Relaxed crystal structures

Ta2Sn (P4/nmm), relaxed in r2SCAN+rVV10:
{"group": "P4/nmm", "origin": 2, "cell": {"a": 3.556, "c": 9.08}, "sites": [["Ta", "2c", 0.25, 0.25, 0.0835], ["Ta", "2c", 0.25, 0.25, 0.7583], ["Sn", "2c", 0.25, 0.25, 0.4065]]}

KRhSb (P4/nmm), relaxed in r2SCAN+rVV10:
{"group": "P4/nmm", "origin": 2, "cell": {"a": 4.291, "c": 8.638}, "sites": [["Rh", "2a", 0.75, 0.25, 0], ["Sb", "2c", 0.25, 0.25, 0.1718], ["K", "2c", 0.25, 0.25, 0.6566]]}

KRhSb (P4/nmm), relaxed in r2SCAN:
{"group": "P4/nmm", "origin": 2, "cell": {"a": 4.224, "c": 10.721}, "sites": [["Rh", "2a", 0.75, 0.25, 0], ["Sb", "2c", 0.25, 0.25, 0.1406], ["K", "2c", 0.25, 0.25, 0.6934]]}

KTa4Re2Sb4 (P4/mmm), relaxed in r2SCAN+rVV10:
{"group": "P4/mmm", "cell": {"a": 4.845, "c": 11.148}, "sites": [["K", "1b", 0, 0, 0.5], ["Re", "2f", 0, 0.5, 0], ["Ta", "2g", 0, 0, 0.1229], ["Ta", "2h", 0.5, 0.5, 0.122], ["Sb", "4i", 0, 0.5, 0.2679]]}

KTa30W4Sb4 (P4/mmm), relaxed in r2SCAN+rVV10:
{"group": "P4/mmm", "cell": {"a": 4.699, "c": 34.318}, "sites": [["K", "1b", 0, 0, 0.5], ["Ta", "1a", 0, 0, 0], ["Ta", "1c", 0.5, 0.5, 0], ["W", "4i", 0, 0.5, 0.0461], ["Ta", "2g", 0, 0, 0.0903], ["Ta", "2h", 0.5, 0.5, 0.0902], ["Ta", "4i", 0, 0.5, 0.139], ["Ta", "2g", 0, 0, 0.1861], ["Ta", "2h", 0.5, 0.5, 0.1861], ["Ta", "4i", 0, 0.5, 0.2332], ["Ta", "2g", 0, 0, 0.2819], ["Ta", "2h", 0.5, 0.5, 0.282], ["Ta", "4i", 0, 0.5, 0.3288], ["Ta", "2g", 0, 0, 0.3729], ["Ta", "2h", 0.5, 0.5, 0.3727], ["Sb", "4i", 0, 0.5, 0.4219]]}

Nb7Sb (I4/mmm), relaxed in r2SCAN:
{"group": "I4/mmm", "cell": {"a": 4.702, "c": 13.354}, "sites": [["Sb", "2a", 0, 0, 0], ["Nb", "2b", 0, 0, 0.5], ["Nb", "8g", 0, 0.5, 0.1314], ["Nb", "4e", 0, 0, 0.2518]]}

Rb2Nb25Sb6Te4I2 (P-4m2), relaxed in r2SCAN+rVV10:
{"group": "P-4m2", "cell": {"a": 5.246, "c": 32.89}, "sites": [["Nb", "1a", 0, 0, 0], ["Nb", "2e", 0, 0, 0.0802], ["Nb", "2e", 0, 0, 0.1607], ["Nb", "2e", 0, 0, 0.2411], ["Nb", "4k", 0.2498, 0.5, 0.0402], ["Sb", "2g", 0, 0.5, 0.9601], ["Nb", "4k", 0.2493, 0.5, 0.8798], ["Sb", "2g", 0, 0.5, 0.1206], ["Nb", "4k", 0.2454, 0.5, 0.2025], ["Sb", "2g", 0, 0.5, 0.8009], ["Nb", "4k", 0.2507, 0.5, 0.7223], ["Nb", "2g", 0, 0.5, 0.2892], ["Te", "2e", 0, 0, 0.3247], ["Te", "2f", 0.5, 0.5, 0.3523], ["Rb", "2g", 0, 0.5, 0.4443], ["I", "2g", 0, 0.5, 0.5537]]}

Rb2Nb34Sb9Te4I2 (Imm2), relaxed in r2SCAN+rVV10:
{"group": "Imm2", "cell": {"a": 5.27, "b": 80.929, "c": 5.266}, "sites": [["Sb", "2a", 0, 0, 0.5], ["Nb", "2b", 0, 0.5, 0.2498], ["Nb", "2b", 0, 0.5, 0.7504], ["Nb", "4d", 0, 0.0163, 0], ["Nb", "4d", 0, 0.0487, 0.0009], ["Nb", "4d", 0, 0.0814, 0.0008], ["Nb", "4d", 0, 0.1138, 1.0011], ["Nb", "4d", 0, 0.147, 0.9929], ["Sb", "4d", 0, 0.5325, 0.5], ["Nb", "8e", 0.2504, 0.0325, 0.4999], ["Sb", "4d", 0, 0.065, 0.5005], ["Nb", "4d", 0, 0.5651, 0.2505], ["Nb", "4d", 0, 0.565, 0.7504], ["Sb", "4d", 0, 0.5976, 0.5006], ["Nb", "8e", 0.2497, 0.0975, 0.5009], ["Sb", "4d", 0, 0.1294, 0.4991], ["Nb", "4d", 0, 0.6307, 0.2584], ["Nb", "4d", 0, 0.6308, 0.7492], ["Nb", "4d", 0, 0.6649, 0.5253], ["Nb", "8e", 0.255, 0.1611, 0.517], ["Te", "4d", 0, 0.1805, 0.136], ["Te", "4d", 0, 0.6906, 0.1613], ["Rb", "4d", 0, 0.7273, 0.6705], ["I", "4d", 0, 0.2283, 0.6712]]}

Rb2Nb40Sb11Te4I2 (Imm2), relaxed in PBEsol:
{"group": "Imm2", "cell": {"a": 5.239, "b": 91.464, "c": 5.236}, "sites": [["Sb", "2b", 0, 0.5, 0.5], ["Nb", "4c", 0.2502, 0, 0.5], ["Nb", "4d", 0, 0.0143, -0.0001], ["Sb", "4d", 0, 0.0286, 0.4999], ["Nb", "4d", 0, 0.5286, 0.2497], ["Nb", "4d", 0, 0.5286, 0.7502], ["Nb", "4d", 0, 0.0429, -0.0001], ["Nb", "4d", 0, 0.0715, 0.0007], ["Nb", "4d", 0, 0.1002, 0.0007], ["Nb", "4d", 0, 0.1287, 0.0011], ["Nb", "4d", 0, 0.1579, 0.9937], ["Sb", "4d", 0, 0.5572, 0.4998], ["Nb", "8e", 0.2503, 0.0572, 0.4998], ["Sb", "4d", 0, 0.0858, 0.5005], ["Nb", "4d", 0, 0.5859, 0.2506], ["Nb", "4d", 0, 0.5858, 0.7503], ["Sb", "4d", 0, 0.6145, 0.5004], ["Nb", "8e", 0.2496, 0.1144, 0.501], ["Sb", "4d", 0, 0.1425, 0.4991], ["Nb", "4d", 0, 0.6436, 0.2597], ["Nb", "4d", 0, 0.6437, 0.7496], ["Nb", "4d", 0, 0.6736, 0.5248], ["Nb", "8e", 0.2549, 0.1704, 0.5164], ["Te", "4d", 0, 0.1874, 0.1336], ["Te", "4d", 0, 0.6964, 0.1646], ["Rb", "4d", 0, 0.7305, 0.7188], ["I", "4d", 0, 0.2301, 0.7225]]}

Rb2Nb40Sb11Se4I2 (Imm2), relaxed in r2SCAN+rVV10:
{"group": "Imm2", "cell": {"a": 5.255, "b": 89.415, "c": 5.269}, "sites": [["Sb", "2b", 0, 0.5, 0.5], ["Nb", "4c", 0.2502, 0, 0.5001], ["Nb", "4d", 0, 0.0147, 0.0001], ["Sb", "4d", 0, 0.0294, 0.5], ["Nb", "4d", 0, 0.5294, 0.2498], ["Nb", "4d", 0, 0.5295, 0.7503], ["Nb", "4d", 0, 0.0442, 0], ["Nb", "4d", 0, 0.0736, 0.0004], ["Nb", "4d", 0, 0.1032, 0.0008], ["Nb", "4d", 0, 0.1325, 0], ["Nb", "4d", 0, 0.1626, 0.9881], ["Sb", "4d", 0, 0.5589, 0.5], ["Nb", "8e", 0.2503, 0.0589, 0.5], ["Sb", "4d", 0, 0.0883, 0.5003], ["Nb", "4d", 0, 0.5884, 0.2503], ["Nb", "4d", 0, 0.5884, 0.75], ["Sb", "4d", 0, 0.6178, 0.4995], ["Nb", "8e", 0.2497, 0.1178, 0.5002], ["Sb", "4d", 0, 0.1466, 0.4975], ["Nb", "4d", 0, 0.6479, 0.2582], ["Nb", "4d", 0, 0.6478, 0.7498], ["Nb", "4d", 0, 0.6787, 0.5372], ["Nb", "8e", 0.2545, 0.1753, 0.5178], ["Se", "4d", 0, 0.1901, 0.1536], ["Se", "4d", 0, 0.6988, 0.1818], ["Rb", "4d", 0, 0.7293, 0.688], ["I", "4d", 0, 0.2306, 0.6872]]}

Rb2V40Sb11Se4Br2 (Imm2), relaxed in r2SCAN+rVV10:
{"group": "Imm2", "cell": {"a": 4.873, "b": 84.234, "c": 4.888}, "sites": [["Sb", "2b", 0, 0.5, 0.5], ["V", "4c", 0.2511, 0, 0.5], ["V", "4d", 0, 0.0145, 0], ["Sb", "4d", 0, 0.029, 0.4999], ["V", "4d", 0, 0.5291, 0.2516], ["V", "4d", 0, 0.5291, 0.7483], ["V", "4d", 0, 0.0437, -0.0002], ["V", "4d", 0, 0.0726, 0.0005], ["V", "4d", 0, 0.1018, 0.0003], ["V", "4d", 0, 0.1308, 0.0025], ["V", "4d", 0, 0.1601, 0.9944], ["Sb", "4d", 0, 0.5582, 0.5], ["V", "8e", 0.2517, 0.0581, 0.5], ["Sb", "4d", 0, 0.087, 0.5002], ["V", "4d", 0, 0.5873, 0.253], ["V", "4d", 0, 0.5873, 0.7474], ["Sb", "4d", 0, 0.6166, 0.5004], ["V", "8e", 0.2525, 0.116, 0.5006], ["Sb", "4d", 0, 0.1445, 0.5008], ["V", "4d", 0, 0.6465, 0.2625], ["V", "4d", 0, 0.6464, 0.7469], ["V", "4d", 0, 0.6759, 0.5375], ["V", "8e", 0.2587, 0.1727, 0.5253], ["Se", "4d", 0, 0.1878, 0.1627], ["Se", "4d", 0, 0.6964, 0.1779], ["Rb", "4d", 0, 0.7297, 0.6777], ["Br", "4d", 0, 0.2303, 0.6769]]}

Cs2Nb40Sb11Te4I2 (Imm2), relaxed in r2SCAN+rVV10:
{"group": "Imm2", "cell": {"a": 5.274, "b": 91.992, "c": 5.273}, "sites": [["Sb", "2b", 0, 0.5, 0.5], ["Nb", "4c", 0.2502, 0, 0.5], ["Nb", "4d", 0, 0.0143, 0], ["Sb", "4d", 0, 0.0286, 0.4999], ["Nb", "4d", 0, 0.5286, 0.2497], ["Nb", "4d", 0, 0.5286, 0.7504], ["Nb", "4d", 0, 0.0429, 0], ["Nb", "4d", 0, 0.0715, 0.0008], ["Nb", "4d", 0, 0.1002, 0.0008], ["Nb", "4d", 0, 0.1286, 0.0012], ["Nb", "4d", 0, 0.1578, 0.9929], ["Sb", "4d", 0, 0.5572, 0.4999], ["Nb", "8e", 0.2503, 0.0572, 0.4998], ["Sb", "4d", 0, 0.0857, 0.5005], ["Nb", "4d", 0, 0.5858, 0.2505], ["Nb", "4d", 0, 0.5858, 0.7503], ["Sb", "4d", 0, 0.6144, 0.5008], ["Nb", "8e", 0.2498, 0.1143, 0.5011], ["Sb", "4d", 0, 0.1424, 0.4992], ["Nb", "4d", 0, 0.6435, 0.2585], ["Nb", "4d", 0, 0.6436, 0.7494], ["Nb", "4d", 0, 0.6735, 0.5261], ["Nb", "8e", 0.255, 0.1702, 0.5172], ["Te", "4d", 0, 0.1873, 0.1368], ["Te", "4d", 0, 0.6962, 0.1629], ["Cs", "4d", 0, 0.7287, 0.6644], ["I", "4d", 0, 0.2301, 0.6643]]}

Rb2Nb40Sb11Te4I2 (Imm2), relaxed in r2SCAN+rVV10:
{"group": "Imm2", "cell": {"a": 5.28, "b": 92.244, "c": 5.231}, "sites": [["Sb", "2b", 0, 0.5, 0.5], ["Nb", "4c", 0.2498, 0, 0.5], ["Nb", "4d", 0, 0.0143, 0.0001], ["Sb", "4d", 0, 0.0286, 0.5002], ["Nb", "4d", 0, 0.5286, 0.2501], ["Nb", "4d", 0, 0.5286, 0.7502], ["Nb", "4d", 0, 0.0428, 0.0002], ["Nb", "4d", 0, 0.0715, 0.0009], ["Nb", "4d", 0, 0.1, 0.0006], ["Nb", "4d", 0, 0.1286, 0.0035], ["Nb", "4d", 0, 0.1574, 0.0029], ["Sb", "4d", 0, 0.5572, 0.5003], ["Nb", "8e", 0.25, 0.0571, 0.5002], ["Sb", "4d", 0, 0.0856, 0.5005], ["Nb", "4d", 0, 0.5858, 0.2509], ["Nb", "4d", 0, 0.5858, 0.7508], ["Sb", "4d", 0, 0.6143, 0.5019], ["Nb", "8e", 0.2508, 0.1141, 0.5016], ["Sb", "4d", 0, 0.1422, 0.5015], ["Nb", "4d", 0, 0.6432, 0.2549], ["Nb", "4d", 0, 0.6434, 0.75], ["Te", "4d", 0, 0.6726, 0.5048], ["Nb", "8e", 0.2466, 0.1703, 0.5042], ["Nb", "4d", 0, 0.1853, 0.0461], ["Te", "4d", 0, 0.198, 0.5438], ["Rb", "4d", 0, 0.7296, 0.0482], ["I", "4d", 0, 0.2313, 0.0484]]}
